Relaxed crystal structures

RbDySe2 (R-3m), relaxed in r2SCAN:
{"group": "R-3m", "cell": {"a": 4.215, "c": 23.852}, "sites": [["Rb", "3a", 0, 0, 0], ["Dy", "3b", 0, 0, 0.5], ["Se", "6c", 0, 0, 0.2319]]}

RbDySe4 (P4/nbm), relaxed in r2SCAN:
{"group": "P4/nbm", "origin": 2, "cell": {"a": 6.276, "c": 8.593}, "sites": [["Dy", "2a", 0.25, 0.25, 0], ["Rb", "2b", 0.25, 0.25, 0.5], ["Se", "8m", 0.6146, 0.3854, 0.1985]]}

Rb2DyCuSe3 (P63/mmc), relaxed in r2SCAN:
{"group": "P6_3/mmc", "cell": {"a": 4.2, "c": 26.237}, "sites": [["Dy", "2a", 0, 0, 0], ["Se", "4f", "1/3", "2/3", 0.0595], ["Rb", "4f", "2/3", "1/3", 0.1519], ["Cu", "2c", "1/3", "2/3", 0.25], ["Se", "2b", 0, 0, 0.25]]}

Rb2DyCuSe3 (R-3m), relaxed in r2SCAN:
{"group": "R-3m", "cell": {"a": 4.199, "c": 78.748}, "sites": [["Rb", "3a", 0, 0, 0], ["Rb", "3b", 0, 0, 0.5], ["Rb", "6c", 0, 0, 0.4345], ["Dy", "6c", 0, 0, 0.2828], ["Cu", "6c", 0, 0, 0.1339], ["Se", "6c", 0, 0, 0.3641], ["Se", "6c", 0, 0, 0.0704], ["Se", "6c", 0, 0, 0.1994]]}

Rb2DyCuSe3 (R-3m), relaxed in PBEsol:
{"group": "R-3m", "cell": {"a": 4.152, "c": 77.873}, "sites": [["Rb", "3a", 0, 0, 0], ["Rb", "3b", 0, 0, 0.5], ["Rb", "6c", 0, 0, 0.4344], ["Dy", "6c", 0, 0, 0.2828], ["Cu", "6c", 0, 0, 0.1339], ["Se", "6c", 0, 0, 0.3639], ["Se", "6c", 0, 0, 0.0705], ["Se", "6c", 0, 0, 0.1995]]}
